Relaxed point defects in Ti4N (Cmmm)

Each is one defect in a periodic cell, named by the atoms that it adds and removes. Nearby atoms may have rearranged, and its site needn't be the most stable one. Unless it was free, the lattice is the bulk crystal's, which may come from another functional.

Cu in place of one Ti atom (CuN12Ti47, net moment 0.9 μB), relaxed in r2SCAN:
60
Lattice="6.9717 -6.9279 0 0 6.9279 9.0533 -13.9433 13.8558 18.1066" pbc="T T T"
Ti 5.551 -3.498 2.989
Ti 2.042 0.018 3.049
Ti 3.488 -2.058 4.521
N 3.474 0.001 4.523
Ti 0 1.373 4.548
Ti 2.067 0.001 6.05
Ti -1.418 3.447 6.016
N 3.497 0.001 7.548
Ti 0 1.404 7.55
N 0 3.458 7.533
Ti -3.488 4.87 7.55
Ti 0 5.508 7.485
Ti 3.483 2.059 7.561
Ti 4.93 0.018 9.022
Ti -1.414 3.497 9.05
Ti 1.414 3.497 9.05
Ti -4.893 6.92 9.057
Ti 0 1.435 10.562
Ti 3.454 2.064 10.562
N 0 3.507 10.562
Ti -3.48 4.888 10.562
Ti 0 5.56 10.562
N -3.446 6.953 10.562
Ti -1.414 3.497 12.075
Ti 1.414 3.497 12.075
Ti -4.893 6.92 12.067
Ti -2.042 6.946 12.103
Ti -3.488 4.87 13.574
Ti 0 5.508 13.64
N -3.474 6.929 13.576
Ti -6.972 8.332 13.575
Ti -3.489 8.987 13.563
N -6.972 10.385 13.591
Ti -4.905 6.929 15.075
Ti -2.067 6.929 15.103
Ti -8.39 10.375 15.108
Ti -5.553 10.375 15.108
N -3.497 6.929 16.601
Ti -6.972 8.301 16.576
Ti -3.483 8.987 16.615
N -6.972 10.37 16.637
Ti -10.456 11.798 16.603
Ti -6.972 12.439 16.611
Ti -4.93 6.946 18.075
Ti -8.392 10.357 18.136
Ti -5.551 10.357 18.136
Ti -9.05 13.848 18.11
Cu -6.972 8.296 19.615
Ti -3.454 8.992 19.615
N -6.972 10.393 19.615
Ti -10.463 11.816 19.615
Ti -6.972 12.472 19.615
N -10.498 13.881 19.615
Ti -5.551 10.357 21.095
Ti -9.05 13.848 21.121
N -6.972 10.37 22.593
Ti -6.972 12.439 22.619
Ti -10.454 15.915 22.616
Ti -9.039 13.856 24.128
Ti -12.525 17.303 24.122

Cu in place of one N atom (CuN11Ti48), relaxed in r2SCAN:
60
Lattice="6.9717 -6.9279 0 0 6.9279 9.0533 -13.9433 13.8558 18.1066" pbc="T T T"
Ti 5.556 -3.5 3.014
Ti 1.919 0 3.25
Ti 3.486 -2.045 4.508
N 0 3.464 4.536
N 3.486 0 4.579
Ti -0.013 1.417 4.556
Ti -1.436 3.464 6.036
Ti 2.064 0 6.086
Ti 0.013 1.417 7.515
N 0 3.464 7.535
Ti -0.013 5.511 7.515
N 3.486 0 7.575
Ti 3.486 2.065 7.58
Ti -3.486 4.863 7.58
Ti 1.416 3.428 9.057
Ti -1.416 3.5 9.057
Ti -4.931 6.928 9.063
Ti -2.041 6.928 9.063
Ti -0.049 1.402 10.562
Ti 3.486 2.01 10.562
N 0 3.464 10.562
Ti -3.486 4.918 10.562
Ti 0.049 5.526 10.562
N -3.486 6.928 10.562
Ti 1.416 3.428 12.068
Ti -1.416 3.5 12.068
Ti -4.931 6.928 12.061
Ti -2.041 6.928 12.061
Ti -3.486 4.863 13.544
N -3.486 6.928 13.55
Ti -3.486 8.993 13.544
Ti -0.013 5.511 13.609
Ti -6.958 8.345 13.609
N -6.972 10.392 13.589
Ti -4.908 6.928 15.038
Ti -2.064 6.928 15.038
Ti -8.408 10.392 15.089
Ti -5.536 10.392 15.089
N -3.486 6.928 16.546
Ti -6.985 8.345 16.569
Ti -3.486 8.973 16.617
N -6.972 10.392 16.589
Ti -10.457 11.811 16.617
Ti -6.958 12.439 16.569
Ti -5.053 6.928 17.874
Ti -1.919 6.928 17.874
Ti -8.387 10.356 18.11
Ti -5.556 10.428 18.11
Ti -6.923 8.33 19.615
Ti -3.486 9.21 19.615
N -6.972 10.392 19.615
Ti -10.457 11.573 19.615
Ti -7.02 12.454 19.615
Cu -10.457 13.856 19.615
Ti -5.556 10.428 21.121
Ti -8.89 13.856 21.357
Ti -10.457 15.901 22.614
Ti -6.958 12.439 22.662
Ti -12.507 17.32 24.142
Ti -9.035 13.856 24.193

Nb in place of one Ti atom (N12NbTi47), relaxed in r2SCAN:
60
Lattice="6.9717 -6.9279 0 0 6.9279 9.0533 -13.9433 13.8558 18.1066" pbc="T T T"
Ti 5.544 -3.451 3.023
Ti 2.078 0.008 3.017
Ti 3.484 -2.056 4.531
Ti 0 1.41 4.501
Ti 2.066 0.003 6.032
Ti -1.418 3.46 6.033
N 3.48 0 7.542
Ti 0 1.404 7.545
Ti 3.481 2.057 7.542
N 0 3.461 7.542
Ti -3.484 4.872 7.54
Ti 0 5.52 7.56
Ti 4.894 0.008 9.054
Ti -1.42 3.453 9.051
Ti 1.42 3.453 9.051
Ti -4.909 6.927 9.052
Ti 0 1.404 10.562
Ti 3.487 2.053 10.562
N 0 3.454 10.562
Ti -3.482 4.867 10.562
Ti 0 5.493 10.562
N -3.493 6.92 10.562
Ti -1.42 3.453 12.073
Ti 1.42 3.453 12.073
Ti -4.909 6.927 12.073
Ti -2.078 6.936 12.07
Ti -3.484 4.872 13.584
Ti 0 5.52 13.564
N -3.492 6.928 13.582
Ti -6.972 8.332 13.579
Ti -3.491 8.985 13.582
N -6.972 10.389 13.583
Ti -4.906 6.931 15.093
Ti -2.066 6.931 15.085
Ti -8.39 10.388 15.091
Ti -5.553 10.388 15.091
N -3.48 6.928 16.595
Ti -6.972 8.337 16.623
Ti -3.481 8.985 16.596
N -6.972 10.394 16.599
Ti -10.459 11.8 16.593
Ti -6.972 12.451 16.592
Ti -4.894 6.936 18.107
Ti -8.4 10.405 18.101
Ti -5.544 10.405 18.101
Ti -9.034 13.855 18.105
Nb -6.972 8.322 19.615
Ti -3.487 8.98 19.615
N -6.972 10.432 19.615
Ti -10.462 11.795 19.615
Ti -6.972 12.46 19.615
N -10.451 13.848 19.615
Ti -5.544 10.405 21.13
Ti -9.034 13.855 21.126
N -6.972 10.394 22.632
Ti -6.972 12.451 22.639
N -10.452 13.856 22.636
Ti -10.453 15.913 22.635
Ti -9.037 13.858 24.146
Ti -12.525 17.316 24.14

Nb in place of one N atom (N11NbTi48), relaxed in r2SCAN:
60
Lattice="6.9717 -6.9279 0 0 6.9279 9.0533 -13.9433 13.8558 18.1066" pbc="T T T"
Ti 3.486 -2.335 1.509
Ti 5.566 -3.532 3.023
Ti 1.905 0 3.316
Ti 3.486 -2.042 4.513
N 0 3.464 4.537
Ti -0.013 1.425 4.564
N 3.486 0 4.653
Ti -1.437 3.464 6.036
Ti 2.067 0 6.136
Ti 0.013 1.425 7.507
N 0 3.464 7.534
Ti -0.013 5.503 7.507
N 3.486 0 7.606
Ti 3.486 2.066 7.595
Ti -3.486 4.862 7.595
Ti 1.406 3.396 9.048
Ti -1.406 3.532 9.048
Ti -4.953 6.928 9.077
Ti -2.019 6.928 9.077
Ti -0.12 1.412 10.562
Ti 3.486 2.009 10.562
N 0 3.464 10.562
Ti -3.486 4.919 10.562
Ti 0.12 5.515 10.562
N -3.486 6.928 10.562
Ti -4.953 6.928 12.047
Ti -2.019 6.928 12.047
Ti 1.406 3.396 12.076
Ti -1.406 3.532 12.076
Ti -3.486 4.862 13.53
N -3.486 6.928 13.518
Ti -3.486 8.994 13.53
Ti -0.013 5.503 13.617
Ti -6.958 8.353 13.617
N -6.972 10.392 13.59
Ti -4.905 6.928 14.988
Ti -2.067 6.928 14.988
Ti -8.409 10.392 15.089
Ti -5.535 10.392 15.089
N -3.486 6.928 16.471
Ti -6.985 8.353 16.561
Ti -3.486 8.97 16.612
N -6.972 10.392 16.587
Ti -10.457 11.814 16.612
Ti -6.958 12.431 16.561
Ti -5.066 6.928 17.808
Ti -1.905 6.928 17.808
Ti -8.377 10.324 18.101
Ti -5.566 10.46 18.101
Ti -6.851 8.34 19.615
Ti -3.486 9.263 19.615
N -6.972 10.392 19.615
Ti -7.092 12.443 19.615
Nb -10.457 13.856 19.615
Ti -5.566 10.46 21.13
Ti -8.877 13.856 21.423
Ti -10.457 15.898 22.619
Ti -6.958 12.431 22.67
Ti -12.506 17.32 24.142
Ti -9.038 13.856 24.243

Ru in place of one Ti atom (N12RuTi47), relaxed in r2SCAN:
60
Lattice="6.9717 -6.9279 0 0 6.9279 9.0533 -13.9433 13.8558 18.1066" pbc="T T T"
Ti 5.544 -3.539 3
Ti 2.03 0.086 3.012
Ti 3.483 -2.051 4.515
N 3.474 0.003 4.519
Ti 0 1.388 4.592
Ti 2.069 -0.001 6.035
Ti -1.421 3.454 6.024
Ti 0 1.405 7.544
N 0 3.458 7.542
Ti 0 5.507 7.493
N 3.497 0.003 7.552
Ti 3.478 2.058 7.557
Ti -3.483 4.877 7.556
Ti -1.416 3.478 9.05
Ti 1.416 3.478 9.05
Ti 2.073 0.006 9.053
Ti 4.942 0.086 9.059
Ti 0 1.418 10.562
Ti 3.455 2.064 10.562
N 0 3.495 10.562
Ti -3.475 4.886 10.562
Ti 0 5.545 10.562
N -3.464 6.935 10.562
Ti -1.416 3.478 12.075
Ti 1.416 3.478 12.075
Ti -4.898 6.934 12.071
Ti -2.03 7.014 12.065
Ti -3.483 4.877 13.568
Ti 0 5.507 13.631
N -3.474 6.931 13.572
Ti -6.972 8.333 13.58
Ti -3.494 8.986 13.567
N -6.972 10.385 13.583
Ti -4.903 6.927 15.089
Ti -2.069 6.927 15.089
Ti -8.392 10.382 15.1
Ti -5.551 10.382 15.1
Ti -6.972 8.316 16.532
N -3.497 6.931 16.605
Ti -3.478 8.986 16.61
N -6.972 10.372 16.628
Ti -10.46 11.805 16.61
Ti -6.972 12.437 16.61
Ti -2.073 6.934 18.106
Ti -4.942 7.014 18.112
Ti -8.399 10.317 18.124
Ti -5.544 10.317 18.124
Ru -6.972 8.268 19.615
Ti -3.455 8.992 19.615
N -6.972 10.378 19.615
Ti -10.468 11.814 19.615
Ti -6.972 12.431 19.615
N -10.48 13.863 19.615
Ti -5.544 10.317 21.107
Ti -9.045 13.861 21.125
N -6.972 10.372 22.603
Ti -6.972 12.437 22.621
Ti -10.449 15.914 22.621
Ti -9.04 13.855 24.142
Ti -12.523 17.309 24.131

Ru in place of one N atom (N11RuTi48), relaxed in r2SCAN:
60
Lattice="6.9717 -6.9279 0 0 6.9279 9.0533 -13.9433 13.8558 18.1066" pbc="T T T"
Ti 5.558 -3.524 3.018
Ti 1.945 0 3.302
Ti 3.486 -2.055 4.531
N 0 3.464 4.537
Ti -0.009 1.423 4.55
N 3.486 0 4.654
Ti -1.435 3.464 6.036
Ti 2.059 0 6.123
Ti 0.009 1.423 7.521
N 0 3.464 7.534
Ti -0.009 5.505 7.521
N 3.486 0 7.599
Ti 3.486 2.063 7.59
Ti -3.486 4.865 7.59
Ti 1.413 3.404 9.053
Ti -1.413 3.524 9.053
Ti -4.946 6.928 9.074
Ti -2.025 6.928 9.074
Ti -0.093 1.418 10.562
Ti 3.486 2.005 10.562
N 0 3.464 10.562
Ti -3.486 4.923 10.562
Ti 0.093 5.509 10.562
N -3.486 6.928 10.562
Ti 1.413 3.404 12.071
Ti -1.413 3.524 12.071
Ti -4.946 6.928 12.05
Ti -2.025 6.928 12.05
Ti -3.486 4.865 13.534
N -3.486 6.928 13.525
Ti -3.486 8.99 13.534
Ti -0.009 5.505 13.604
Ti -6.962 8.35 13.604
N -6.972 10.392 13.59
Ti -4.913 6.928 15.001
Ti -2.059 6.928 15.001
Ti -8.407 10.392 15.089
Ti -5.536 10.392 15.089
N -3.486 6.928 16.47
Ti -6.981 8.35 16.574
Ti -3.486 8.983 16.593
N -6.972 10.392 16.588
Ti -10.457 11.8 16.593
Ti -6.962 12.433 16.574
Ti -5.026 6.928 17.823
Ti -1.945 6.928 17.823
Ti -8.385 10.332 18.106
Ti -5.558 10.452 18.106
Ti -6.878 8.346 19.615
Ti -3.486 9.217 19.615
N -6.972 10.392 19.615
Ti -10.457 11.567 19.615
Ti -7.065 12.437 19.615
Ru -10.457 13.856 19.615
Ti -5.558 10.452 21.125
Ti -8.917 13.856 21.408
Ti -10.457 15.911 22.637
Ti -6.962 12.433 22.657
Ti -12.508 17.32 24.142
Ti -9.03 13.856 24.229

Mo in place of one Ti atom (MoN12Ti47), relaxed in r2SCAN:
60
Lattice="6.9717 -6.9279 0 0 6.9279 9.0533 -13.9433 13.8558 18.1066" pbc="T T T"
Ti 5.539 -3.492 3.014
Ti 2.062 0.052 3.007
N 6.972 -3.472 4.515
Ti 3.482 -2.052 4.525
Ti 0 1.401 4.501
Ti 2.066 0.005 6.029
Ti -1.419 3.455 6.028
N 3.484 0.002 7.546
Ti 0 1.403 7.544
Ti 3.474 2.058 7.544
N 0 3.459 7.539
Ti -3.482 4.876 7.546
Ti 0 5.516 7.542
Ti 2.063 0.003 9.051
Ti 4.91 0.052 9.064
Ti -1.417 3.458 9.05
Ti 1.417 3.458 9.05
Ti 0 1.406 10.562
Ti 3.471 2.059 10.562
N 0 3.467 10.562
Ti -3.479 4.875 10.562
Ti 0 5.51 10.562
N -3.487 6.925 10.562
Ti -1.417 3.458 12.074
Ti 1.417 3.458 12.074
Ti -4.908 6.931 12.073
Ti -2.062 6.98 12.061
Ti -3.482 4.876 13.578
Ti 0 5.516 13.583
N -3.488 6.93 13.578
Ti -6.972 8.33 13.58
Ti -3.497 8.986 13.581
N -6.972 10.387 13.586
Ti -4.906 6.933 15.096
Ti -2.066 6.933 15.082
Ti -8.39 10.383 15.097
Ti -5.553 10.383 15.097
N -3.484 6.93 16.6
Ti -6.972 8.329 16.624
Ti -3.474 8.986 16.597
N -6.972 10.384 16.609
Ti -10.461 11.804 16.6
Ti -6.972 12.442 16.601
Ti -2.063 6.931 18.105
Ti -4.91 6.98 18.117
Ti -8.404 10.364 18.11
Ti -5.539 10.364 18.11
Mo -6.972 8.315 19.615
Ti -3.471 8.987 19.615
N -6.972 10.396 19.615
Ti -10.464 11.803 19.615
Ti -6.972 12.433 19.615
N -10.456 13.853 19.615
Ti -5.539 10.364 21.121
Ti -9.035 13.859 21.126
Ti -6.972 12.442 22.63
N -10.455 13.858 22.631
Ti -10.446 15.913 22.634
Ti -9.037 13.861 24.149
Ti -12.525 17.311 24.134

Mo in place of one N atom (MoN11Ti48), relaxed in r2SCAN:
60
Lattice="6.9717 -6.9279 0 0 6.9279 9.0533 -13.9433 13.8558 18.1066" pbc="T T T"
Ti 3.486 -2.309 1.509
Ti 5.564 -3.536 3.021
Ti 1.933 0 3.308
Ti 3.486 -2.047 4.515
N 0 3.464 4.536
Ti -0.01 1.424 4.558
N 3.486 0 4.664
Ti -1.436 3.464 6.036
Ti 2.064 0 6.133
Ti 0.01 1.424 7.513
N 0 3.464 7.535
Ti -0.01 5.504 7.513
N 3.486 0 7.606
Ti 3.486 2.065 7.593
Ti -3.486 4.863 7.593
Ti 1.408 3.392 9.05
Ti -1.408 3.536 9.05
Ti -4.954 6.928 9.076
Ti -2.018 6.928 9.076
Ti -0.127 1.414 10.562
Ti 3.486 2.007 10.562
N 0 3.464 10.562
Ti -3.486 4.921 10.562
Ti 0.127 5.514 10.562
N -3.486 6.928 10.562
Ti -4.954 6.928 12.048
Ti -2.018 6.928 12.048
Ti 1.408 3.392 12.074
Ti -1.408 3.536 12.074
Ti -3.486 4.863 13.531
N -3.486 6.928 13.518
Ti -3.486 8.993 13.531
Ti -0.01 5.504 13.611
Ti -6.961 8.352 13.611
N -6.972 10.392 13.59
Ti -4.908 6.928 14.991
Ti -2.064 6.928 14.991
Ti -8.408 10.392 15.089
Ti -5.536 10.392 15.089
N -3.486 6.928 16.461
Ti -6.982 8.352 16.567
Ti -3.486 8.975 16.609
N -6.972 10.392 16.588
Ti -10.457 11.808 16.609
Ti -6.961 12.431 16.567
Ti -5.039 6.928 17.816
Ti -1.933 6.928 17.816
Ti -8.379 10.32 18.103
Ti -5.564 10.464 18.103
Ti -6.844 8.342 19.615
Ti -3.486 9.237 19.615
N -6.972 10.392 19.615
Ti -7.099 12.442 19.615
Mo -10.457 13.856 19.615
Ti -5.564 10.464 21.127
Ti -8.904 13.856 21.415
Ti -10.457 15.903 22.622
Ti -6.961 12.431 22.664
Ti -12.507 17.32 24.142
Ti -9.036 13.856 24.24

Sc in place of one Ti atom (N12ScTi47), relaxed in r2SCAN:
60
Lattice="6.9717 -6.9279 0 0 6.9279 9.0533 -13.9433 13.8558 18.1066" pbc="T T T"
Ti 5.558 -3.418 3.024
Ti 2.086 -0.04 3.039
Ti 3.488 -2.064 4.528
N 3.49 -0.003 4.531
Ti 0 1.414 4.578
Ti 2.069 -0.007 6.041
Ti -1.419 3.474 6.042
N 3.482 -0.003 7.54
Ti 0 1.41 7.542
N 0 3.467 7.549
Ti -3.488 4.864 7.543
Ti 3.496 2.057 7.554
Ti 0 5.523 7.554
Ti -2.086 6.888 9.032
Ti -1.421 3.457 9.053
Ti 1.421 3.457 9.053
Ti -4.905 6.92 9.055
Ti 0 1.403 10.562
Ti 3.496 2.052 10.562
N 0 3.439 10.562
Ti -3.482 4.865 10.562
Ti 0 5.477 10.562
N -3.485 6.928 10.562
Ti -1.421 3.457 12.071
Ti 1.421 3.457 12.071
Ti -4.905 6.92 12.07
Ti -2.086 6.888 12.093
N 0 3.467 13.576
Ti -3.488 4.864 13.581
Ti 0 5.523 13.57
N -3.49 6.925 13.584
Ti -6.972 8.338 13.582
Ti -3.476 8.985 13.571
Ti -4.902 6.921 15.083
Ti -2.069 6.921 15.094
Ti -8.39 10.402 15.083
Ti -5.553 10.402 15.083
Ti -6.972 8.342 16.547
N -3.482 6.925 16.594
Ti -3.496 8.985 16.607
N -6.972 10.4 16.592
Ti -10.456 11.792 16.597
Ti -6.972 12.461 16.58
Ti -8.386 10.438 18.101
Ti -5.558 10.438 18.101
Ti -11.857 13.815 18.085
Ti -9.039 13.848 18.108
Sc -6.972 8.316 19.615
Ti -3.496 8.98 19.615
N -6.972 10.456 19.615
Ti -10.461 11.793 19.615
Ti -6.972 12.49 19.615
N -10.458 13.855 19.615
Ti -5.558 10.438 21.13
Ti -9.039 13.848 21.123
N -6.972 10.4 22.639
Ti -10.467 15.913 22.624
Ti -6.972 12.461 22.651
Ti -9.041 13.849 24.136
Ti -12.525 17.33 24.148

Sc in place of one N atom (N11ScTi48, net moment 1.2 μB), relaxed in r2SCAN:
60
Lattice="6.9717 -6.9279 0 0 6.9279 9.0533 -13.9433 13.8558 18.1066" pbc="T T T"
Ti 3.486 -2.325 1.509
Ti 5.562 -3.521 3.021
Ti 1.876 0 3.32
Ti 3.486 -2.036 4.504
N 0 3.464 4.536
N 3.486 0 4.619
Ti -0.009 1.417 4.567
Ti -1.436 3.464 6.036
Ti 2.067 0 6.122
Ti 0.009 1.417 7.504
N 0 3.464 7.535
Ti -0.009 5.51 7.504
N 3.486 0 7.601
Ti 3.486 2.066 7.586
Ti -3.486 4.862 7.586
Ti 1.409 3.407 9.05
Ti -1.409 3.521 9.05
Ti -4.949 6.928 9.073
Ti -2.023 6.928 9.073
Ti -0.103 1.407 10.562
Ti 3.486 2.01 10.562
N 0 3.464 10.562
Ti -3.486 4.918 10.562
Ti 0.103 5.52 10.562
N -3.486 6.928 10.562
Ti 1.409 3.407 12.074
Ti -1.409 3.521 12.074
Ti -4.949 6.928 12.051
Ti -2.023 6.928 12.051
Ti -3.486 4.862 13.538
N -3.486 6.928 13.523
Ti -3.486 8.994 13.538
Ti -0.009 5.51 13.62
Ti -6.963 8.345 13.62
N -6.972 10.392 13.589
Ti -4.905 6.928 15.002
Ti -2.067 6.928 15.002
Ti -8.408 10.392 15.089
Ti -5.535 10.392 15.089
N -3.486 6.928 16.506
Ti -6.981 8.345 16.557
Ti -3.486 8.964 16.62
N -6.972 10.392 16.588
Ti -10.457 11.82 16.62
Ti -6.963 12.438 16.557
Ti -5.095 6.928 17.804
Ti -1.876 6.928 17.804
Ti -8.381 10.335 18.103
Ti -5.562 10.449 18.103
Ti -6.868 8.335 19.615
Ti -3.486 9.253 19.615
N -6.972 10.392 19.615
Ti -7.075 12.448 19.615
Sc -10.457 13.856 19.615
Ti -5.562 10.449 21.128
Ti -8.848 13.856 21.427
Ti -10.457 15.892 22.611
Ti -6.963 12.438 22.674
Ti -12.507 17.32 24.142
Ti -9.038 13.856 24.229

Ir in place of one Ti atom (IrN12Ti47), relaxed in r2SCAN:
60
Lattice="6.9717 -6.9279 0 0 6.9279 9.0533 -13.9433 13.8558 18.1066" pbc="T T T"
Ti 5.551 -3.542 2.989
Ti 2.048 0.07 3.027
Ti 3.491 -2.053 4.519
N 3.479 0.003 4.521
Ti 0 1.381 4.581
Ti 2.069 0 6.036
Ti -1.419 3.451 6.02
N 3.492 0.003 7.55
Ti 0 1.409 7.544
N 0 3.46 7.541
Ti 0 5.507 7.478
Ti 3.476 2.06 7.56
Ti -3.491 4.875 7.552
Ti 4.924 0.07 9.044
Ti 2.067 0.003 9.051
Ti -1.414 3.5 9.053
Ti 1.414 3.5 9.053
Ti 0 1.431 10.562
Ti 3.442 2.067 10.562
N 0 3.512 10.562
Ti -3.485 4.888 10.562
Ti 0 5.584 10.562
N -3.467 6.941 10.562
Ti -1.414 3.5 12.071
Ti 1.414 3.5 12.071
Ti -4.905 6.931 12.073
Ti -2.048 6.998 12.081
Ti -3.491 4.875 13.572
Ti 0 5.507 13.646
N -3.479 6.931 13.575
Ti -6.972 8.337 13.58
Ti -3.495 8.988 13.564
N -6.972 10.388 13.583
Ti -4.903 6.928 15.089
Ti -2.069 6.928 15.089
Ti -8.39 10.379 15.104
Ti -5.553 10.379 15.104
Ti -6.972 8.308 16.543
N -3.492 6.931 16.603
Ti -3.476 8.988 16.614
N -6.972 10.369 16.639
Ti -10.452 11.803 16.605
Ti -6.972 12.438 16.609
Ti -2.067 6.931 18.105
Ti -4.924 6.998 18.097
Ti -8.393 10.314 18.135
Ti -5.551 10.314 18.135
Ir -6.972 8.136 19.615
Ti -3.442 8.995 19.615
N -6.972 10.403 19.615
Ti -10.458 11.816 19.615
Ti -6.972 12.46 19.615
N -10.476 13.869 19.615
Ti -5.551 10.314 21.095
Ti -9.039 13.859 21.126
N -6.972 10.369 22.592
Ti -6.972 12.438 22.622
Ti -10.448 15.916 22.617
Ti -9.041 13.856 24.142
Ti -12.525 17.307 24.127

Ir in place of one N atom (IrN11Ti48), relaxed in r2SCAN:
60
Lattice="6.9717 -6.9279 0 0 6.9279 9.0533 -13.9433 13.8558 18.1066" pbc="T T T"
Ti 3.486 -2.327 1.509
Ti 5.559 -3.515 3.019
Ti 1.918 0 3.304
Ti 3.486 -2.053 4.525
N 0 3.464 4.539
N 3.486 0 4.642
Ti -0.018 1.423 4.555
Ti -1.438 3.464 6.036
Ti 2.058 0 6.117
Ti 0.018 1.423 7.516
N 0 3.464 7.532
Ti -0.018 5.504 7.516
N 3.486 0 7.591
Ti 3.486 2.064 7.594
Ti -3.486 4.864 7.594
Ti 1.412 3.413 9.052
Ti -1.412 3.515 9.052
Ti -4.942 6.928 9.071
Ti -2.03 6.928 9.071
Ti -0.054 1.422 10.562
Ti 3.486 1.998 10.562
N 0 3.464 10.562
Ti -3.486 4.93 10.562
Ti 0.054 5.506 10.562
N -3.486 6.928 10.562
Ti 1.412 3.413 12.072
Ti -1.412 3.515 12.072
Ti -4.942 6.928 12.053
Ti -2.03 6.928 12.053
Ti -3.486 4.864 13.531
N -3.486 6.928 13.533
Ti -3.486 8.991 13.531
Ti -0.018 5.504 13.609
Ti -6.954 8.351 13.609
N -6.972 10.392 13.592
Ti -4.914 6.928 15.007
Ti -2.058 6.928 15.007
Ti -8.41 10.392 15.089
Ti -5.534 10.392 15.089
N -3.486 6.928 16.482
Ti -6.989 8.351 16.569
Ti -3.486 8.981 16.599
N -6.972 10.392 16.586
Ti -10.457 11.803 16.599
Ti -6.954 12.432 16.569
Ti -5.054 6.928 17.82
Ti -1.918 6.928 17.82
Ti -8.384 10.341 18.105
Ti -5.559 10.443 18.105
Ti -6.918 8.35 19.615
Ti -3.486 9.255 19.615
N -6.972 10.392 19.615
Ti -7.025 12.434 19.615
Ir -10.457 13.856 19.615
Ti -5.559 10.443 21.126
Ti -8.889 13.856 21.41
Ti -10.457 15.909 22.632
Ti -6.954 12.432 22.662
Ti -12.505 17.32 24.142
Ti -9.03 13.856 24.224

Ag in place of one Ti atom (AgN12Ti47), relaxed in r2SCAN:
60
Lattice="6.9717 -6.9279 0 0 6.9279 9.0533 -13.9433 13.8558 18.1066" pbc="T T T"
Ti 5.551 -3.446 2.993
Ti 2.061 -0.011 3.07
Ti 3.489 -2.063 4.527
N 3.481 -0.002 4.529
Ti 0 1.38 4.562
Ti -1.419 3.449 6.016
Ti 2.065 -0.002 6.051
N 3.491 -0.002 7.542
N 0 3.455 7.533
Ti -3.489 4.865 7.544
Ti 0 5.501 7.499
Ti 0 1.404 7.55
Ti 3.489 2.059 7.564
Ti 4.911 -0.011 9.001
Ti -1.42 3.481 9.045
Ti 1.42 3.481 9.045
Ti -4.893 6.918 9.057
Ti 0 1.437 10.562
Ti 3.474 2.058 10.562
N 0 3.487 10.562
Ti -3.47 4.884 10.562
Ti 0 5.492 10.562
N -3.443 6.948 10.562
Ti -1.42 3.481 12.079
Ti 1.42 3.481 12.079
Ti -4.893 6.918 12.067
Ti -2.061 6.917 12.123
Ti -3.489 4.865 13.58
Ti 0 5.501 13.625
N -3.481 6.926 13.583
Ti -6.972 8.332 13.574
Ti -3.483 8.987 13.56
N -6.972 10.382 13.591
Ti -4.906 6.926 15.073
Ti -2.065 6.926 15.104
Ti -8.391 10.377 15.109
Ti -5.553 10.377 15.109
N -3.491 6.926 16.595
Ti -6.972 8.308 16.563
Ti -3.489 8.987 16.618
N -6.972 10.378 16.64
Ti -10.455 11.793 16.597
Ti -6.972 12.451 16.595
Ti -4.911 6.917 18.054
Ti -8.393 10.41 18.131
Ti -5.551 10.41 18.131
Ti -9.05 13.846 18.11
Ag -6.972 8.203 19.615
Ti -3.474 8.986 19.615
N -6.972 10.515 19.615
Ti -10.473 11.812 19.615
Ti -6.972 12.53 19.615
N -10.5 13.875 19.615
Ti -5.551 10.41 21.1
Ti -9.05 13.846 21.121
N -6.972 10.378 22.591
Ti -6.972 12.451 22.636
Ti -10.46 15.915 22.613
Ti -9.037 13.854 24.126
Ti -12.524 17.305 24.122

Ag in place of one N atom (AgN11Ti48, net moment 2 μB), relaxed in r2SCAN:
60
Lattice="6.9717 -6.9279 0 0 6.9279 9.0533 -13.9433 13.8558 18.1066" pbc="T T T"
Ti 3.486 -2.396 1.509
Ti 5.564 -3.506 3.021
Ti 1.83 0 3.303
Ti 3.486 -2.038 4.484
N 0 3.464 4.54
N 3.486 0 4.568
Ti -0.033 1.42 4.577
Ti -1.445 3.464 6.036
Ti 2.069 0 6.09
Ti 0.033 1.42 7.494
N 0 3.464 7.531
Ti -0.033 5.508 7.494
N 3.486 0 7.574
Ti 3.486 2.068 7.59
Ti -3.486 4.86 7.59
Ti 1.408 3.422 9.05
Ti -1.408 3.506 9.05
Ti -4.937 6.928 9.061
Ti -2.034 6.928 9.061
Ti -0.046 1.401 10.562
Ti 3.486 1.986 10.562
N 0 3.464 10.562
Ti -3.486 4.942 10.562
Ti 0.046 5.527 10.562
N -3.486 6.928 10.562
Ti 1.408 3.422 12.074
Ti -1.408 3.506 12.074
Ti -4.937 6.928 12.064
Ti -2.034 6.928 12.064
Ti -3.486 4.86 13.534
Ti -3.486 8.996 13.534
Ti -0.033 5.508 13.63
N -3.486 6.928 13.55
Ti -6.939 8.348 13.63
N -6.972 10.392 13.594
Ti -4.903 6.928 15.035
Ti -2.069 6.928 15.035
Ti -8.416 10.392 15.089
Ti -5.527 10.392 15.089
Ti -7.005 8.348 16.547
Ti -6.939 12.436 16.547
N -3.486 6.928 16.556
Ti -3.486 8.966 16.64
N -6.972 10.392 16.584
Ti -10.457 11.818 16.64
Ti -5.142 6.928 17.822
Ti -1.83 6.928 17.822
Ti -8.379 10.35 18.104
Ti -5.564 10.434 18.104
Ti -6.925 8.329 19.615
Ti -3.486 9.323 19.615
N -6.972 10.392 19.615
Ti -7.018 12.455 19.615
Ag -10.457 13.856 19.615
Ti -5.564 10.434 21.127
Ti -8.801 13.856 21.409
Ti -10.457 15.894 22.59
Ti -6.939 12.436 22.683
Ti -12.499 17.32 24.142
Ti -9.04 13.856 24.196
